Relaxed structures from a DFT study of the Σ27 (552)[1-10] symmetric tilt grain boundary in fcc Ir

They can include metastable forms and reference structures, such as a clean host or a free molecule. Learned potentials proposed many of the starting structures, and made any amorphous part.

One form of the boundary (Ir128), relaxed in r2SCAN:
128
Lattice="2.7188 0 0 0 19.9791 0 0 0 34.1412" pbc="T T T"
Ir 0.68 10.182 0.176
Ir 2.039 4.261 0.426
Ir 0.68 18.311 0.651
Ir 2.039 12.402 0.953
Ir 0.68 6.464 1.197
Ir 2.039 0.568 1.442
Ir 0.68 14.613 1.737
Ir 2.039 8.689 1.998
Ir 0.68 2.781 2.229
Ir 2.039 16.821 2.494
Ir 0.68 10.922 2.804
Ir 2.039 4.979 3.034
Ir 0.68 19.05 3.235
Ir 2.039 13.135 3.591
Ir 0.68 7.194 3.821
Ir 2.039 1.305 4.034
Ir 0.68 15.341 4.342
Ir 2.039 9.443 4.596
Ir 0.68 3.494 4.906
Ir 2.039 17.575 5.066
Ir 0.68 11.674 5.414
Ir 2.039 5.702 5.661
Ir 0.68 19.816 5.815
Ir 2.039 13.854 6.247
Ir 0.68 7.909 6.344
Ir 2.039 1.989 6.749
Ir 0.68 16.135 6.902
Ir 0.68 4.185 7.485
Ir 0.68 10.476 7.598
Ir 2.039 18.329 7.587
Ir 0.68 0.486 8.472
Ir 2.039 8.339 8.483
Ir 0.68 14.174 8.585
Ir 0.68 6.146 9.168
Ir 2.039 11.979 9.321
Ir 0.68 17.898 9.725
Ir 2.039 3.865 9.822
Ir 0.68 9.826 10.255
Ir 2.039 15.691 10.409
Ir 0.68 1.684 10.656
Ir 2.039 7.586 11.004
Ir 0.68 13.484 11.164
Ir 2.039 19.432 11.474
Ir 0.68 5.352 11.728
Ir 2.039 11.295 12.036
Ir 0.68 17.184 12.249
Ir 2.039 3.145 12.479
Ir 0.68 9.061 12.835
Ir 2.039 14.968 13.036
Ir 0.68 0.932 13.266
Ir 2.039 6.832 13.576
Ir 0.68 12.771 13.841
Ir 2.039 18.679 14.072
Ir 0.68 4.623 14.333
Ir 2.039 10.557 14.628
Ir 0.68 16.454 14.873
Ir 2.039 2.413 15.117
Ir 0.68 8.321 15.419
Ir 2.039 14.251 15.644
Ir 0.68 0.193 15.894
Ir 2.039 6.095 16.184
Ir 0.68 12.025 16.474
Ir 2.039 17.944 16.667
Ir 0.68 3.894 16.956
Ir 2.039 9.797 17.247
Ir 0.68 15.718 17.497
Ir 2.039 1.668 17.722
Ir 0.68 7.577 18.024
Ir 2.039 13.515 18.267
Ir 0.68 19.411 18.512
Ir 2.039 5.366 18.808
Ir 0.68 11.29 19.069
Ir 2.039 17.198 19.299
Ir 0.68 3.158 19.565
Ir 2.039 9.058 19.875
Ir 0.68 15 20.105
Ir 2.039 0.929 20.306
Ir 0.68 6.844 20.662
Ir 2.039 12.785 20.892
Ir 0.68 18.674 21.105
Ir 2.039 4.638 21.412
Ir 0.68 10.537 21.666
Ir 2.039 16.485 21.977
Ir 0.68 2.404 22.137
Ir 2.039 8.305 22.485
Ir 0.68 14.277 22.732
Ir 2.039 0.163 22.885
Ir 0.68 6.125 23.318
Ir 2.039 12.071 23.415
Ir 0.68 17.99 23.82
Ir 2.039 3.844 23.972
Ir 2.039 15.794 24.556
Ir 0.68 1.65 24.657
Ir 2.039 9.504 24.669
Ir 2.039 19.493 25.542
Ir 0.68 11.64 25.554
Ir 2.039 5.805 25.655
Ir 2.039 13.833 26.239
Ir 0.68 8 26.391
Ir 2.039 2.081 26.796
Ir 0.68 16.114 26.893
Ir 2.039 10.153 27.326
Ir 0.68 4.288 27.48
Ir 2.039 18.295 27.726
Ir 0.68 12.393 28.074
Ir 2.039 6.495 28.235
Ir 0.68 0.547 28.545
Ir 2.039 14.627 28.799
Ir 0.68 8.684 29.106
Ir 2.039 2.795 29.319
Ir 0.68 16.834 29.549
Ir 2.039 10.918 29.905
Ir 0.68 5.011 30.106
Ir 2.039 19.047 30.337
Ir 0.68 13.147 30.646
Ir 2.039 7.209 30.912
Ir 0.68 1.301 31.142
Ir 2.039 15.356 31.403
Ir 0.68 9.422 31.699
Ir 2.039 3.525 31.944
Ir 0.68 17.566 32.187
Ir 2.039 11.658 32.49
Ir 0.68 5.729 32.715
Ir 2.039 19.786 32.964
Ir 0.68 13.884 33.255
Ir 2.039 7.955 33.544
Ir 0.68 2.035 33.737
Ir 2.039 16.085 34.027

One form of the boundary (Ir124), relaxed in r2SCAN:
124
Lattice="2.7188 0 0 0 19.9791 0 0 0 33.0827" pbc="T T T"
Ir 2.039 9.948 0.225
Ir 0.68 4.044 0.418
Ir 2.039 18.094 0.721
Ir 0.68 12.155 1.035
Ir 2.039 6.264 1.228
Ir 0.68 0.351 1.483
Ir 2.039 14.378 1.815
Ir 0.68 8.48 2.059
Ir 2.039 2.568 2.225
Ir 0.68 16.607 2.565
Ir 2.039 10.68 2.868
Ir 0.68 4.78 3.047
Ir 2.039 18.843 3.299
Ir 0.68 12.887 3.651
Ir 2.039 7.002 3.876
Ir 0.68 1.086 4.061
Ir 2.039 15.122 4.421
Ir 0.68 9.199 4.719
Ir 2.039 3.286 4.854
Ir 0.68 17.364 5.137
Ir 2.039 11.411 5.503
Ir 0.68 5.523 5.652
Ir 2.039 19.581 5.905
Ir 0.68 13.631 6.242
Ir 2.039 7.716 6.545
Ir 0.68 1.799 6.688
Ir 2.039 15.92 6.998
Ir 2.039 3.987 7.373
Ir 0.68 9.919 7.359
Ir 0.68 18.156 7.703
Ir 2.039 12.201 8.165
Ir 2.039 0.301 8.488
Ir 2.039 6.377 8.673
Ir 0.68 14.405 8.75
Ir 0.68 4.165 9.562
Ir 2.039 9.998 9.681
Ir 0.68 16.719 9.695
Ir 2.039 1.999 10.313
Ir 0.68 7.8 10.424
Ir 2.039 13.528 10.746
Ir 0.68 19.662 10.853
Ir 2.039 5.643 11.338
Ir 0.68 11.415 11.539
Ir 2.039 17.446 11.74
Ir 0.68 3.41 12.115
Ir 2.039 9.253 12.289
Ir 0.68 15.164 12.459
Ir 2.039 1.156 12.823
Ir 0.68 7.074 13.146
Ir 2.039 12.963 13.328
Ir 0.68 18.927 13.566
Ir 2.039 4.863 13.94
Ir 0.68 10.75 14.154
Ir 2.039 16.66 14.3
Ir 0.68 2.622 14.668
Ir 2.039 8.557 14.952
Ir 0.68 14.453 15.146
Ir 2.039 0.404 15.423
Ir 0.68 6.348 15.74
Ir 2.039 12.238 15.969
Ir 0.68 18.155 16.156
Ir 2.039 4.114 16.512
Ir 0.68 10.031 16.767
Ir 2.039 15.936 16.959
Ir 0.68 1.885 17.262
Ir 2.039 7.824 17.577
Ir 0.68 13.715 17.77
Ir 2.039 19.628 18.025
Ir 0.68 5.601 18.356
Ir 2.039 11.499 18.6
Ir 0.68 17.411 18.766
Ir 2.039 3.372 19.106
Ir 0.68 9.299 19.41
Ir 2.039 15.2 19.588
Ir 0.68 1.136 19.84
Ir 2.039 7.092 20.192
Ir 0.68 12.977 20.417
Ir 2.039 18.893 20.602
Ir 0.68 4.857 20.962
Ir 2.039 10.78 21.261
Ir 0.68 16.693 21.395
Ir 2.039 2.615 21.678
Ir 0.68 8.568 22.044
Ir 2.039 14.456 22.193
Ir 0.68 0.398 22.446
Ir 2.039 6.348 22.783
Ir 0.68 12.263 23.086
Ir 2.039 18.18 23.23
Ir 0.68 4.059 23.54
Ir 2.039 10.06 23.9
Ir 0.68 15.992 23.915
Ir 2.039 1.823 24.244
Ir 0.68 7.778 24.706
Ir 0.68 19.678 25.029
Ir 0.68 13.602 25.214
Ir 2.039 5.574 25.292
Ir 2.039 15.814 26.104
Ir 2.039 3.26 26.236
Ir 0.68 9.981 26.222
Ir 0.68 17.98 26.854
Ir 2.039 12.18 26.966
Ir 0.68 6.451 27.287
Ir 2.039 0.317 27.394
Ir 0.68 14.337 27.879
Ir 2.039 8.564 28.081
Ir 0.68 2.533 28.282
Ir 2.039 16.569 28.656
Ir 0.68 10.726 28.831
Ir 2.039 4.815 29
Ir 0.68 18.823 29.364
Ir 2.039 12.905 29.688
Ir 0.68 7.016 29.869
Ir 2.039 1.052 30.107
Ir 0.68 15.117 30.481
Ir 2.039 9.229 30.696
Ir 0.68 3.319 30.842
Ir 2.039 17.358 31.209
Ir 0.68 11.422 31.494
Ir 2.039 5.526 31.687
Ir 0.68 19.575 31.964
Ir 2.039 13.631 32.281
Ir 0.68 7.741 32.51
Ir 2.039 1.824 32.698
Ir 0.68 15.865 33.054

One form of the boundary (Ir124), relaxed in r2SCAN:
124
Lattice="2.7188 0 0 0 19.9791 0 0 0 33.0838" pbc="T T T"
Ir 2.039 14.097 0.082
Ir 0.68 8.166 0.416
Ir 2.039 2.234 0.702
Ir 0.68 16.32 0.896
Ir 2.039 10.405 1.179
Ir 0.68 4.455 1.496
Ir 2.039 18.539 1.722
Ir 0.68 12.629 1.914
Ir 2.039 6.679 2.258
Ir 0.68 0.757 2.527
Ir 2.039 14.833 2.703
Ir 0.68 8.918 2.989
Ir 2.039 2.96 3.326
Ir 0.68 17.056 3.519
Ir 2.039 11.151 3.757
Ir 0.68 5.19 4.109
Ir 2.039 19.268 4.385
Ir 0.68 13.354 4.542
Ir 2.039 7.434 4.828
Ir 0.68 1.486 5.172
Ir 2.039 15.59 5.312
Ir 0.68 9.666 5.589
Ir 2.039 3.693 5.927
Ir 0.68 17.766 6.215
Ir 2.039 11.873 6.387
Ir 0.68 5.977 6.701
Ir 2.039 19.967 7.021
Ir 0.68 14.104 7.085
Ir 2.039 8.222 7.376
Ir 0.68 2.23 7.855
Ir 2.039 16.357 7.968
Ir 0.68 10.327 8.164
Ir 2.039 4.435 8.442
Ir 2.039 14.041 9.29
Ir 0.68 19.923 9.336
Ir 2.039 6.756 9.355
Ir 0.68 11.922 10.041
Ir 2.039 17.717 10.102
Ir 0.68 3.483 10.409
Ir 2.039 9.6 10.524
Ir 0.68 15.559 11.014
Ir 2.039 1.359 11.198
Ir 0.68 7.398 11.427
Ir 2.039 13.328 11.823
Ir 0.68 19.167 11.954
Ir 2.039 5.113 12.128
Ir 0.68 11.07 12.533
Ir 2.039 17.003 12.802
Ir 0.68 2.908 12.986
Ir 2.039 8.872 13.259
Ir 0.68 14.795 13.612
Ir 2.039 0.69 13.81
Ir 0.68 6.605 13.979
Ir 2.039 12.543 14.374
Ir 0.68 18.481 14.621
Ir 2.039 4.391 14.814
Ir 0.68 10.327 15.121
Ir 2.039 16.277 15.421
Ir 0.68 2.178 15.624
Ir 2.039 8.099 15.846
Ir 0.68 14.044 16.185
Ir 2.039 19.957 16.434
Ir 0.68 5.882 16.624
Ir 2.039 11.813 16.958
Ir 0.68 17.746 17.244
Ir 2.039 3.659 17.438
Ir 0.68 9.574 17.721
Ir 2.039 15.524 18.038
Ir 0.68 1.44 18.264
Ir 2.039 7.35 18.456
Ir 0.68 13.3 18.8
Ir 2.039 19.222 19.069
Ir 0.68 5.146 19.245
Ir 2.039 11.062 19.531
Ir 0.68 17.019 19.868
Ir 2.039 2.923 20.061
Ir 0.68 8.828 20.299
Ir 2.039 14.789 20.651
Ir 0.68 0.711 20.927
Ir 2.039 6.625 21.084
Ir 0.68 12.546 21.37
Ir 2.039 18.493 21.714
Ir 0.68 4.389 21.854
Ir 2.039 10.313 22.131
Ir 0.68 16.287 22.469
Ir 2.039 2.213 22.757
Ir 0.68 8.106 22.929
Ir 2.039 14.002 23.243
Ir 0.68 0.012 23.563
Ir 2.039 5.875 23.627
Ir 0.68 11.757 23.918
Ir 2.039 17.749 24.396
Ir 0.68 3.622 24.51
Ir 2.039 9.653 24.706
Ir 0.68 15.544 24.984
Ir 0.68 5.938 25.832
Ir 2.039 0.056 25.878
Ir 0.68 13.224 25.896
Ir 0.68 2.262 26.643
Ir 2.039 8.057 26.583
Ir 2.039 16.496 26.951
Ir 0.68 10.379 27.066
Ir 2.039 4.42 27.556
Ir 0.68 18.62 27.74
Ir 2.039 12.581 27.969
Ir 0.68 6.651 28.365
Ir 2.039 0.812 28.495
Ir 0.68 14.866 28.67
Ir 2.039 8.909 29.075
Ir 0.68 2.976 29.344
Ir 2.039 17.071 29.528
Ir 0.68 11.107 29.801
Ir 2.039 5.184 30.154
Ir 0.68 19.289 30.352
Ir 2.039 13.375 30.521
Ir 0.68 7.437 30.916
Ir 2.039 1.499 31.163
Ir 0.68 15.588 31.356
Ir 2.039 9.652 31.662
Ir 0.68 3.702 31.963
Ir 2.039 17.801 32.166
Ir 0.68 11.88 32.388
Ir 2.039 5.935 32.727
Ir 0.68 0.022 32.976

The cleaved cell (Ir128), relaxed in r2SCAN:
128
Lattice="2.7188 0 0 0 19.9791 0 0 0 47.1412" pbc="T T F"
Ir 0.68 10.425 6.168
Ir 2.039 8.292 6.894
Ir 0.68 14.188 7.185
Ir 0.68 6.12 7.656
Ir 2.039 12.02 7.791
Ir 0.68 17.907 8.216
Ir 2.039 3.906 8.426
Ir 0.68 9.799 8.678
Ir 2.039 15.733 8.831
Ir 0.68 1.722 9.181
Ir 2.039 7.562 9.466
Ir 0.68 13.489 9.69
Ir 2.039 19.471 9.842
Ir 0.68 5.362 10.221
Ir 2.039 11.262 10.479
Ir 0.68 17.196 10.714
Ir 2.039 3.146 10.997
Ir 0.68 9.054 11.248
Ir 2.039 14.978 11.509
Ir 0.68 0.914 11.739
Ir 2.039 6.844 12.054
Ir 0.68 12.771 12.275
Ir 2.039 18.696 12.531
Ir 0.68 4.62 12.811
Ir 2.039 10.554 13.09
Ir 0.68 16.473 13.3
Ir 2.039 2.415 13.595
Ir 0.68 8.329 13.889
Ir 2.039 14.245 14.109
Ir 0.68 0.196 14.356
Ir 2.039 6.112 14.659
Ir 0.68 12.022 14.935
Ir 2.039 17.94 15.129
Ir 0.68 3.893 15.422
Ir 2.039 9.806 15.708
Ir 0.68 15.718 15.953
Ir 2.039 1.665 16.197
Ir 0.68 7.58 16.503
Ir 2.039 13.515 16.721
Ir 0.68 19.414 16.979
Ir 2.039 5.361 17.277
Ir 0.68 11.29 17.546
Ir 2.039 17.195 17.75
Ir 0.68 3.158 18.036
Ir 2.039 9.063 18.35
Ir 0.68 14.996 18.572
Ir 2.039 0.924 18.779
Ir 0.68 6.848 19.127
Ir 2.039 12.785 19.359
Ir 0.68 18.668 19.568
Ir 2.039 4.638 19.886
Ir 0.68 10.541 20.145
Ir 2.039 16.489 20.436
Ir 0.68 2.404 20.604
Ir 2.039 8.294 20.954
Ir 0.68 14.286 21.192
Ir 2.039 0.159 21.348
Ir 0.68 6.117 21.783
Ir 2.039 12.087 21.888
Ir 0.68 17.988 22.284
Ir 2.039 3.838 22.449
Ir 2.039 15.796 23.016
Ir 0.68 1.636 23.121
Ir 2.039 9.5 23.132
Ir 0.68 11.625 24.02
Ir 2.039 19.49 24.009
Ir 2.039 5.806 24.126
Ir 2.039 13.827 24.693
Ir 0.68 7.998 24.857
Ir 2.039 2.098 25.253
Ir 0.68 16.107 25.358
Ir 2.039 10.148 25.793
Ir 0.68 4.296 25.95
Ir 2.039 18.283 26.187
Ir 0.68 12.393 26.537
Ir 2.039 6.499 26.705
Ir 0.68 0.551 26.996
Ir 2.039 14.627 27.256
Ir 0.68 8.679 27.573
Ir 2.039 2.795 27.782
Ir 0.68 16.837 28.015
Ir 2.039 10.913 28.362
Ir 0.68 5.007 28.569
Ir 2.039 19.053 28.791
Ir 0.68 13.147 29.105
Ir 2.039 7.205 29.391
Ir 0.68 1.3 29.596
Ir 2.039 15.35 29.864
Ir 0.68 9.424 30.162
Ir 2.039 3.525 30.42
Ir 0.68 17.569 30.638
Ir 2.039 11.654 30.944
Ir 0.68 5.728 31.188
Ir 2.039 19.796 31.433
Ir 0.68 13.883 31.719
Ir 2.039 7.95 32.012
Ir 0.68 2.033 32.206
Ir 2.039 16.101 32.483
Ir 0.68 10.186 32.786
Ir 2.039 4.255 33.032
Ir 0.68 18.319 33.252
Ir 2.039 12.404 33.546
Ir 0.68 6.483 33.841
Ir 2.039 0.564 34.052
Ir 0.68 14.609 34.33
Ir 2.039 8.706 34.61
Ir 0.68 2.781 34.866
Ir 2.039 16.833 35.087
Ir 0.68 10.903 35.403
Ir 2.039 4.988 35.632
Ir 0.68 19.043 35.893
Ir 2.039 13.136 36.144
Ir 0.68 7.206 36.428
Ir 2.039 1.273 36.663
Ir 0.68 15.351 36.921
Ir 2.039 9.482 37.299
Ir 0.68 3.499 37.451
Ir 2.039 17.552 37.675
Ir 0.68 11.711 37.96
Ir 2.039 5.743 38.31
Ir 0.68 19.788 38.463
Ir 2.039 13.895 38.715
Ir 0.68 7.918 38.925
Ir 2.039 2.03 39.35
Ir 0.68 16.109 39.486
Ir 0.68 4.198 39.956
Ir 2.039 18.282 40.247
Ir 0.68 0.435 40.973

The cleaved cell (Ir128), relaxed in r2SCAN:
128
Lattice="2.7188 0 0 0 19.9791 0 0 0 47.1412" pbc="T T F"
Ir 0.68 10.434 6.556
Ir 2.039 8.297 7.281
Ir 0.68 0.208 7.51
Ir 0.68 14.212 7.582
Ir 0.68 6.119 8.039
Ir 2.039 12.032 8.177
Ir 0.68 17.999 8.575
Ir 2.039 3.913 8.796
Ir 0.68 9.803 9.066
Ir 2.039 15.803 9.189
Ir 0.68 1.669 9.485
Ir 2.039 7.565 9.849
Ir 0.68 13.489 10.072
Ir 2.039 19.433 10.365
Ir 0.68 5.343 10.601
Ir 2.039 11.267 10.865
Ir 0.68 17.185 11.113
Ir 2.039 3.114 11.35
Ir 0.68 9.056 11.632
Ir 2.039 14.981 11.885
Ir 0.68 0.929 12.147
Ir 2.039 6.837 12.43
Ir 0.68 12.769 12.662
Ir 2.039 18.689 12.94
Ir 0.68 4.632 13.204
Ir 2.039 10.553 13.475
Ir 0.68 16.459 13.718
Ir 2.039 2.426 13.984
Ir 0.68 8.329 14.27
Ir 2.039 14.241 14.494
Ir 0.68 0.198 14.763
Ir 2.039 6.106 15.039
Ir 0.68 12.02 15.322
Ir 2.039 17.942 15.528
Ir 0.68 3.895 15.816
Ir 2.039 9.803 16.092
Ir 0.68 15.719 16.342
Ir 2.039 1.671 16.59
Ir 0.68 7.576 16.884
Ir 2.039 13.513 17.11
Ir 0.68 19.414 17.37
Ir 2.039 5.362 17.668
Ir 0.68 11.289 17.931
Ir 2.039 17.191 18.154
Ir 0.68 3.16 18.431
Ir 2.039 9.061 18.733
Ir 0.68 14.995 18.965
Ir 2.039 0.924 19.173
Ir 0.68 6.85 19.514
Ir 2.039 12.786 19.747
Ir 0.68 18.668 19.961
Ir 2.039 4.64 20.276
Ir 0.68 10.54 20.524
Ir 2.039 16.486 20.833
Ir 0.68 2.405 20.996
Ir 2.039 8.301 21.343
Ir 0.68 14.279 21.591
Ir 2.039 0.158 21.742
Ir 0.68 6.123 22.172
Ir 2.039 12.073 22.272
Ir 0.68 17.988 22.686
Ir 2.039 3.842 22.836
Ir 2.039 15.794 23.411
Ir 0.68 1.642 23.515
Ir 2.039 9.506 23.522
Ir 0.68 11.635 24.412
Ir 2.039 19.496 24.404
Ir 2.039 5.808 24.515
Ir 2.039 13.835 25.094
Ir 0.68 8.002 25.246
Ir 2.039 2.093 25.65
Ir 0.68 16.115 25.754
Ir 2.039 10.152 26.183
Ir 0.68 4.296 26.34
Ir 2.039 18.289 26.583
Ir 0.68 12.397 26.927
Ir 2.039 6.499 27.094
Ir 0.68 0.552 27.395
Ir 2.039 14.63 27.657
Ir 0.68 8.681 27.96
Ir 2.039 2.797 28.177
Ir 0.68 16.84 28.407
Ir 2.039 10.916 28.756
Ir 0.68 5.01 28.959
Ir 2.039 19.052 29.19
Ir 0.68 13.151 29.495
Ir 2.039 7.21 29.78
Ir 0.68 1.302 29.994
Ir 2.039 15.357 30.259
Ir 0.68 9.425 30.553
Ir 2.039 3.528 30.814
Ir 0.68 17.574 31.051
Ir 2.039 11.66 31.335
Ir 0.68 5.729 31.581
Ir 2.039 19.794 31.822
Ir 0.68 13.889 32.113
Ir 2.039 7.955 32.399
Ir 0.68 2.031 32.598
Ir 2.039 16.103 32.876
Ir 0.68 10.189 33.174
Ir 2.039 4.26 33.427
Ir 0.68 18.326 33.669
Ir 2.039 12.406 33.935
Ir 0.68 6.489 34.228
Ir 2.039 0.576 34.448
Ir 0.68 14.612 34.718
Ir 2.039 8.704 34.998
Ir 0.68 2.778 35.253
Ir 2.039 16.836 35.507
Ir 0.68 10.908 35.786
Ir 2.039 4.983 36.032
Ir 0.68 19.05 36.283
Ir 2.039 13.135 36.545
Ir 0.68 7.212 36.812
Ir 2.039 1.258 37.056
Ir 0.68 15.345 37.292
Ir 2.039 9.484 37.681
Ir 0.68 3.518 37.825
Ir 2.039 17.574 38.079
Ir 0.68 11.699 38.348
Ir 2.039 5.759 38.707
Ir 0.68 19.827 38.974
Ir 2.039 13.907 39.107
Ir 0.68 7.926 39.313
Ir 2.039 2.043 39.621
Ir 0.68 16.086 39.865
Ir 0.68 4.171 40.33
Ir 2.039 18.221 40.585
